Relaxed structures from a DFT study of BuOH adsorbed on Ru(0001), with a full layer of H in fcc hollows

They can include metastable forms and reference structures, such as a clean host or a free molecule. Learned potentials proposed many of the starting structures, and made any amorphous part.

A slab (C4H26ORu64), relaxed in r2SCAN+rVV10 with the first 32 atoms held:
95
Lattice="10.788 0 0 -5.394 9.3427 0 0 0 28" pbc="T T F"
Ru 0 1.557 5
Ru 2.697 1.557 5
Ru 5.394 1.557 5
Ru 8.091 1.557 5
Ru -1.349 3.893 5
Ru 1.349 3.893 5
Ru 4.045 3.893 5
Ru 6.743 3.893 5
Ru -2.697 6.229 5
Ru 0 6.229 5
Ru 2.697 6.229 5
Ru 5.394 6.229 5
Ru -4.045 8.564 5
Ru -1.349 8.564 5
Ru 1.349 8.564 5
Ru 4.045 8.564 5
Ru 1.349 0.779 7.126
Ru 4.045 0.779 7.126
Ru 6.743 0.779 7.126
Ru 9.44 0.779 7.126
Ru 0 3.114 7.126
Ru 2.697 3.114 7.126
Ru 5.394 3.114 7.126
Ru 8.091 3.114 7.126
Ru -1.349 5.45 7.126
Ru 1.349 5.45 7.126
Ru 4.045 5.45 7.126
Ru 6.743 5.45 7.126
Ru -2.697 7.786 7.126
Ru 0 7.786 7.126
Ru 2.697 7.786 7.126
Ru 5.394 7.786 7.126
Ru 0.005 1.555 9.229
Ru 2.703 1.554 9.235
Ru 5.398 1.554 9.236
Ru 8.097 1.555 9.23
Ru -1.343 3.89 9.234
Ru 1.353 3.889 9.23
Ru 4.051 3.89 9.234
Ru 6.748 3.889 9.23
Ru -2.691 6.225 9.23
Ru 0.005 6.226 9.231
Ru 2.702 6.225 9.232
Ru 5.399 6.226 9.232
Ru -4.041 8.561 9.232
Ru -1.343 8.563 9.236
Ru 1.354 8.562 9.232
Ru 4.051 8.562 9.231
Ru 1.354 0.775 11.339
Ru 4.055 0.776 11.343
Ru 6.75 0.774 11.337
Ru 9.447 0.775 11.336
Ru 0.007 3.111 11.337
Ru 2.706 3.109 11.34
Ru 5.403 3.11 11.338
Ru 8.098 3.109 11.337
Ru -1.341 5.445 11.337
Ru 1.356 5.446 11.336
Ru 4.053 5.446 11.337
Ru 6.75 5.445 11.336
Ru -2.69 7.78 11.335
Ru 0.01 7.783 11.335
Ru 2.705 7.783 11.336
Ru 5.401 7.781 11.337
H -1.339 2.331 12.374
H 1.364 2.325 12.379
H 6.748 2.326 12.376
H 4.057 2.361 12.372
H -2.689 4.666 12.373
H 0.007 4.664 12.371
H 2.708 4.664 12.373
H 5.407 4.668 12.373
H -1.338 7.005 12.358
H 1.369 6.999 12.365
H 4.055 7.003 12.374
H 6.747 6.995 12.372
H -5.381 9.338 12.374
H -2.717 9.33 12.351
H 0.033 9.334 12.361
H 2.707 9.336 12.374
H 0.068 7.913 14.276
H -2.448 8.074 14.269
H 3.092 1.048 14.598
H 1.143 5.627 14.606
H -1.361 5.887 14.554
O 3.907 0.539 14.659
C -1.815 8.546 15.039
C -0.53 7.764 15.184
C -0.77 6.275 15.393
C 0.53 5.489 15.502
H 0.344 4.419 15.616
H 0.059 8.179 16.009
H -2.38 8.54 15.98
H -1.378 6.118 16.291
H 1.121 5.822 16.359

A slab (C4H26ORu64), relaxed in r2SCAN+rVV10 with the first 32 atoms held:
95
Lattice="10.788 0 0 -5.394 9.3427 0 0 0 28" pbc="T T F"
Ru 0 1.557 5
Ru 2.697 1.557 5
Ru 5.394 1.557 5
Ru 8.091 1.557 5
Ru -1.349 3.893 5
Ru 1.349 3.893 5
Ru 4.045 3.893 5
Ru 6.743 3.893 5
Ru -2.697 6.229 5
Ru 0 6.229 5
Ru 2.697 6.229 5
Ru 5.394 6.229 5
Ru -4.045 8.564 5
Ru -1.349 8.564 5
Ru 1.349 8.564 5
Ru 4.045 8.564 5
Ru 1.349 0.779 7.126
Ru 4.045 0.779 7.126
Ru 6.743 0.779 7.126
Ru 9.44 0.779 7.126
Ru 0 3.114 7.126
Ru 2.697 3.114 7.126
Ru 5.394 3.114 7.126
Ru 8.091 3.114 7.126
Ru -1.349 5.45 7.126
Ru 1.349 5.45 7.126
Ru 4.045 5.45 7.126
Ru 6.743 5.45 7.126
Ru -2.697 7.786 7.126
Ru 0 7.786 7.126
Ru 2.697 7.786 7.126
Ru 5.394 7.786 7.126
Ru 0.007 1.554 9.238
Ru 2.7 1.554 9.239
Ru 5.398 1.555 9.229
Ru 8.097 1.556 9.227
Ru -1.344 3.889 9.229
Ru 1.353 3.891 9.232
Ru 4.052 3.889 9.228
Ru 6.748 3.89 9.236
Ru -2.693 6.225 9.228
Ru 0.005 6.225 9.231
Ru 2.702 6.225 9.232
Ru 5.401 6.226 9.228
Ru -4.04 8.564 9.24
Ru -1.343 8.562 9.234
Ru 1.354 8.562 9.232
Ru 4.05 8.561 9.233
Ru 1.357 0.774 11.349
Ru 4.054 0.774 11.336
Ru 6.75 0.776 11.334
Ru 9.447 0.775 11.34
Ru 0.008 3.111 11.341
Ru 2.707 3.113 11.338
Ru 5.401 3.11 11.337
Ru 8.1 3.109 11.336
Ru -1.343 5.446 11.335
Ru 1.356 5.449 11.336
Ru 4.054 5.446 11.334
Ru 6.75 5.449 11.337
Ru -2.689 7.78 11.338
Ru 0.009 7.78 11.336
Ru 2.704 7.78 11.337
Ru 5.401 7.777 11.337
H -1.324 2.323 12.383
H 4.043 2.339 12.372
H 6.75 2.331 12.374
H 1.364 2.402 12.361
H -2.688 4.665 12.373
H 0.006 4.666 12.373
H 2.71 4.667 12.372
H 5.406 4.665 12.372
H -4.036 7.014 12.378
H -1.34 6.997 12.37
H 1.361 7 12.375
H 4.054 6.997 12.373
H -2.648 9.301 12.352
H 0.022 9.337 12.365
H 2.706 9.34 12.372
H 5.343 9.3 12.357
H 3.933 0.79 14.251
O 1.208 0.776 14.377
H 0.407 1.31 14.35
H -0.216 7.926 14.552
H -2.739 8.057 14.662
H 2.316 2.444 14.953
C 3.446 0.628 15.22
C 2.146 1.403 15.259
C -0.768 7.755 15.481
C -2.109 8.474 15.453
H -0.893 6.676 15.594
H 4.116 1.058 15.973
H 1.737 1.407 16.278
H -0.143 8.111 16.304
H -2.649 8.305 16.392

A slab (C4H26ORu64), relaxed in r2SCAN+rVV10 with the first 32 atoms held:
95
Lattice="10.788 0 0 -5.394 9.3427 0 0 0 28" pbc="T T F"
Ru 0 1.557 5
Ru 2.697 1.557 5
Ru 5.394 1.557 5
Ru 8.091 1.557 5
Ru -1.349 3.893 5
Ru 1.349 3.893 5
Ru 4.045 3.893 5
Ru 6.743 3.893 5
Ru -2.697 6.229 5
Ru 0 6.229 5
Ru 2.697 6.229 5
Ru 5.394 6.229 5
Ru -4.045 8.564 5
Ru -1.349 8.564 5
Ru 1.349 8.564 5
Ru 4.045 8.564 5
Ru 1.349 0.779 7.126
Ru 4.045 0.779 7.126
Ru 6.743 0.779 7.126
Ru 9.44 0.779 7.126
Ru 0 3.114 7.126
Ru 2.697 3.114 7.126
Ru 5.394 3.114 7.126
Ru 8.091 3.114 7.126
Ru -1.349 5.45 7.126
Ru 1.349 5.45 7.126
Ru 4.045 5.45 7.126
Ru 6.743 5.45 7.126
Ru -2.697 7.786 7.126
Ru 0 7.786 7.126
Ru 2.697 7.786 7.126
Ru 5.394 7.786 7.126
Ru 0.007 1.553 9.238
Ru 2.7 1.553 9.239
Ru 5.399 1.555 9.228
Ru 8.096 1.555 9.229
Ru -1.344 3.889 9.228
Ru 1.354 3.891 9.232
Ru 4.051 3.889 9.229
Ru 6.747 3.89 9.235
Ru -2.693 6.226 9.23
Ru 0.005 6.225 9.232
Ru 2.703 6.226 9.231
Ru 5.4 6.225 9.228
Ru -4.04 8.563 9.239
Ru -1.343 8.562 9.233
Ru 1.354 8.562 9.232
Ru 4.049 8.562 9.232
Ru 1.356 0.771 11.346
Ru 4.054 0.773 11.34
Ru 6.75 0.776 11.336
Ru 9.447 0.773 11.339
Ru 0.005 3.11 11.339
Ru 2.708 3.112 11.339
Ru 5.401 3.109 11.337
Ru 8.101 3.108 11.337
Ru -1.342 5.446 11.335
Ru 1.356 5.447 11.336
Ru 4.054 5.446 11.336
Ru 6.749 5.446 11.335
Ru -2.688 7.781 11.336
Ru 0.009 7.781 11.337
Ru 2.704 7.781 11.337
Ru 5.4 7.781 11.337
H -1.327 2.327 12.38
H 4.045 2.324 12.38
H 6.754 2.333 12.374
H 1.359 2.389 12.356
H -2.684 4.664 12.37
H 0.007 4.665 12.372
H 2.711 4.667 12.374
H 5.401 4.663 12.369
H -4.044 7.012 12.362
H -1.33 6.993 12.37
H 1.358 7.002 12.374
H 4.055 6.996 12.373
H -2.64 9.322 12.36
H 0.01 9.336 12.374
H 2.704 9.338 12.373
H 5.355 9.306 12.362
H -2.788 7.826 14.305
O 1.186 0.782 14.45
H 1.196 1.744 14.493
H 6.782 5.58 14.488
H 5.551 7.792 14.602
H 3.137 0.687 15.175
C -3.223 8.106 15.272
C 2.143 0.272 15.386
H 5.304 5.465 15.441
C 6.291 5.93 15.401
C 6.198 7.449 15.416
H -2.54 7.724 16.039
H 6.876 5.561 16.247
H 5.722 7.789 16.343
H 1.853 0.57 16.403

A slab (C4H26ORu64), relaxed in r2SCAN+rVV10 with the first 32 atoms held:
95
Lattice="10.788 0 0 -5.394 9.3427 0 0 0 28" pbc="T T F"
Ru 0 1.557 5
Ru 2.697 1.557 5
Ru 5.394 1.557 5
Ru 8.091 1.557 5
Ru -1.349 3.893 5
Ru 1.349 3.893 5
Ru 4.045 3.893 5
Ru 6.743 3.893 5
Ru -2.697 6.229 5
Ru 0 6.229 5
Ru 2.697 6.229 5
Ru 5.394 6.229 5
Ru -4.045 8.564 5
Ru -1.349 8.564 5
Ru 1.349 8.564 5
Ru 4.045 8.564 5
Ru 1.349 0.779 7.126
Ru 4.045 0.779 7.126
Ru 6.743 0.779 7.126
Ru 9.44 0.779 7.126
Ru 0 3.114 7.126
Ru 2.697 3.114 7.126
Ru 5.394 3.114 7.126
Ru 8.091 3.114 7.126
Ru -1.349 5.45 7.126
Ru 1.349 5.45 7.126
Ru 4.045 5.45 7.126
Ru 6.743 5.45 7.126
Ru -2.697 7.786 7.126
Ru 0 7.786 7.126
Ru 2.697 7.786 7.126
Ru 5.394 7.786 7.126
Ru 0.006 1.554 9.236
Ru 2.701 1.554 9.236
Ru 5.399 1.555 9.23
Ru 8.096 1.555 9.231
Ru -1.344 3.89 9.23
Ru 1.353 3.891 9.231
Ru 4.051 3.89 9.23
Ru 6.747 3.89 9.234
Ru -2.693 6.225 9.23
Ru 0.004 6.226 9.231
Ru 2.702 6.226 9.232
Ru 5.4 6.226 9.23
Ru -4.041 8.563 9.236
Ru -1.344 8.561 9.232
Ru 1.354 8.562 9.232
Ru 4.05 8.562 9.234
Ru 1.355 0.773 11.342
Ru 4.053 0.772 11.336
Ru 6.75 0.775 11.336
Ru 9.449 0.774 11.34
Ru 0.008 3.11 11.338
Ru 2.703 3.111 11.334
Ru 5.402 3.111 11.337
Ru 8.099 3.11 11.337
Ru -1.342 5.446 11.336
Ru 1.355 5.447 11.336
Ru 4.054 5.447 11.335
Ru 6.75 5.447 11.338
Ru -2.69 7.781 11.337
Ru 0.007 7.781 11.337
Ru 2.704 7.781 11.337
Ru 5.402 7.782 11.339
H -1.332 2.329 12.377
H 4.052 2.327 12.359
H 6.754 2.329 12.374
H 1.349 2.353 12.361
H -2.688 4.666 12.374
H 0.012 4.665 12.374
H 2.705 4.677 12.363
H 5.407 4.664 12.371
H -4.036 7.007 12.377
H -1.337 7.001 12.373
H 1.358 7 12.374
H 4.055 7.002 12.372
H -2.666 9.32 12.359
H 0.014 9.336 12.373
H 2.706 9.338 12.373
H 5.381 9.323 12.374
H 2.591 3.162 14.263
H 3.687 0.888 14.371
H 5.045 2.965 14.578
H 4.007 5.263 14.576
O 1.704 0.729 14.692
C 2.966 1.242 15.117
H 1.016 1.157 15.212
C 3.002 2.755 15.195
C 4.408 3.303 15.405
C 4.436 4.823 15.481
H 5.454 5.204 15.582
H 2.342 3.101 16.002
H 3.253 0.799 16.081
H 4.841 2.874 16.317
H 3.853 5.186 16.331

A slab (C4H26ORu64), relaxed in rev-vdW-DF2 with the first 32 atoms held:
95
Lattice="10.8452 0 0 -5.4226 9.3922 0 0 0 28.1484" pbc="T T F"
Ru 0 1.565 5.027
Ru 2.711 1.565 5.027
Ru 5.423 1.565 5.027
Ru 8.134 1.565 5.027
Ru -1.356 3.914 5.027
Ru 1.356 3.914 5.027
Ru 4.066 3.914 5.027
Ru 6.779 3.914 5.027
Ru -2.711 6.262 5.027
Ru 0 6.262 5.027
Ru 2.711 6.262 5.027
Ru 5.423 6.262 5.027
Ru -4.066 8.609 5.027
Ru -1.356 8.609 5.027
Ru 1.356 8.609 5.027
Ru 4.066 8.609 5.027
Ru 1.356 0.783 7.164
Ru 4.066 0.783 7.164
Ru 6.779 0.783 7.164
Ru 9.49 0.783 7.164
Ru 0 3.131 7.164
Ru 2.711 3.131 7.164
Ru 5.423 3.131 7.164
Ru 8.134 3.131 7.164
Ru -1.356 5.479 7.164
Ru 1.356 5.479 7.164
Ru 4.066 5.479 7.164
Ru 6.779 5.479 7.164
Ru -2.711 7.827 7.164
Ru 0 7.827 7.164
Ru 2.711 7.827 7.164
Ru 5.423 7.827 7.164
Ru 0.005 1.563 9.279
Ru 2.717 1.563 9.283
Ru 5.427 1.562 9.283
Ru 8.14 1.563 9.28
Ru -1.35 3.911 9.282
Ru 1.36 3.91 9.279
Ru 4.072 3.911 9.282
Ru 6.784 3.91 9.279
Ru -2.706 6.258 9.278
Ru 0.005 6.259 9.279
Ru 2.716 6.258 9.28
Ru 5.428 6.259 9.28
Ru -4.062 8.607 9.28
Ru -1.35 8.608 9.283
Ru 1.361 8.607 9.28
Ru 4.073 8.607 9.28
Ru 1.361 0.78 11.397
Ru 4.076 0.78 11.4
Ru 6.785 0.779 11.396
Ru 9.496 0.78 11.395
Ru 0.007 3.127 11.396
Ru 2.719 3.127 11.398
Ru 5.43 3.127 11.397
Ru 8.14 3.126 11.396
Ru -1.348 5.474 11.395
Ru 1.363 5.475 11.394
Ru 4.074 5.476 11.396
Ru 6.785 5.475 11.395
Ru -2.705 7.822 11.394
Ru 0.009 7.825 11.393
Ru 2.719 7.824 11.395
Ru 5.429 7.823 11.396
H -1.346 2.344 12.442
H 1.369 2.34 12.445
H 6.784 2.34 12.443
H 4.078 2.366 12.44
H -2.703 4.692 12.441
H 0.008 4.691 12.439
H 2.721 4.69 12.441
H 5.434 4.693 12.441
H -4.061 7.035 12.44
H -1.345 7.042 12.427
H 1.372 7.037 12.434
H 4.075 7.04 12.442
H -5.41 9.388 12.442
H -2.724 9.382 12.425
H 0.026 9.385 12.433
H 2.72 9.386 12.441
H 0.1 7.953 14.396
H -2.424 8.103 14.376
H 3.112 1.027 14.75
H 1.207 5.656 14.714
H -1.313 5.895 14.658
O 3.942 0.526 14.834
C -1.798 8.56 15.172
C -0.501 7.787 15.309
C -0.723 6.288 15.506
C 0.588 5.512 15.615
H 0.41 4.433 15.728
H 0.087 8.204 16.145
H -2.378 8.519 16.113
H -1.335 6.117 16.409
H 1.18 5.851 16.48

A slab (C4H26ORu64), relaxed in vdW-DF2 with the first 32 atoms held:
95
Lattice="11.1785 0 0 -5.5893 9.6809 0 0 0 29.0136" pbc="T T F"
Ru 0 1.613 5.181
Ru 2.795 1.613 5.181
Ru 5.589 1.613 5.181
Ru 8.384 1.613 5.181
Ru -1.398 4.034 5.181
Ru 1.398 4.034 5.181
Ru 4.191 4.034 5.181
Ru 6.987 4.034 5.181
Ru -2.795 6.455 5.181
Ru 0 6.455 5.181
Ru 2.795 6.455 5.181
Ru 5.589 6.455 5.181
Ru -4.191 8.874 5.181
Ru -1.398 8.874 5.181
Ru 1.398 8.874 5.181
Ru 4.191 8.874 5.181
Ru 1.398 0.807 7.384
Ru 4.191 0.807 7.384
Ru 6.987 0.807 7.384
Ru 9.782 0.807 7.384
Ru 0 3.227 7.384
Ru 2.795 3.227 7.384
Ru 5.589 3.227 7.384
Ru 8.384 3.227 7.384
Ru -1.398 5.647 7.384
Ru 1.398 5.647 7.384
Ru 4.191 5.647 7.384
Ru 6.987 5.647 7.384
Ru -2.795 8.068 7.384
Ru 0 8.068 7.384
Ru 2.795 8.068 7.384
Ru 5.589 8.068 7.384
Ru 0.006 1.611 9.565
Ru 2.801 1.611 9.568
Ru 5.594 1.61 9.569
Ru 8.39 1.611 9.565
Ru -1.391 4.03 9.567
Ru 1.403 4.03 9.565
Ru 4.198 4.031 9.567
Ru 6.992 4.03 9.566
Ru -2.789 6.45 9.564
Ru 0.006 6.45 9.563
Ru 2.8 6.451 9.566
Ru 5.595 6.451 9.566
Ru -4.187 8.871 9.566
Ru -1.392 8.872 9.567
Ru 1.404 8.872 9.565
Ru 4.198 8.872 9.565
Ru 1.404 0.804 11.749
Ru 4.2 0.805 11.749
Ru 6.993 0.803 11.747
Ru 9.787 0.804 11.746
Ru 0.007 3.224 11.747
Ru 2.802 3.223 11.75
Ru 5.596 3.223 11.748
Ru 8.39 3.223 11.748
Ru -1.391 5.643 11.745
Ru 1.404 5.643 11.744
Ru 4.199 5.644 11.747
Ru 6.994 5.644 11.747
Ru -2.789 8.063 11.744
Ru 0.009 8.066 11.741
Ru 2.802 8.065 11.746
Ru 5.596 8.064 11.747
H -1.391 2.418 12.77
H 1.407 2.414 12.775
H 4.198 2.434 12.77
H 6.991 2.415 12.771
H -2.788 4.838 12.77
H 0.005 4.838 12.768
H 2.801 4.836 12.77
H 5.597 4.839 12.769
H -4.186 7.255 12.769
H -1.391 7.26 12.756
H 1.408 7.256 12.762
H 4.197 7.258 12.77
H -5.581 9.678 12.77
H -2.806 9.671 12.759
H 0.02 9.674 12.758
H 2.801 9.676 12.77
H 0.113 8.208 14.905
H -2.418 8.381 14.953
H 1.236 5.881 15.175
H -1.285 6.134 15.181
O 4.14 0.516 15.385
H 3.315 1.025 15.357
C -1.771 8.813 15.728
C -0.46 8.033 15.822
C -0.68 6.518 16.012
C 0.644 5.733 16.083
H 0.462 4.66 16.191
H 0.138 8.435 16.647
H -2.312 8.78 16.681
H 1.25 6.06 16.933
H -1.261 6.34 16.924
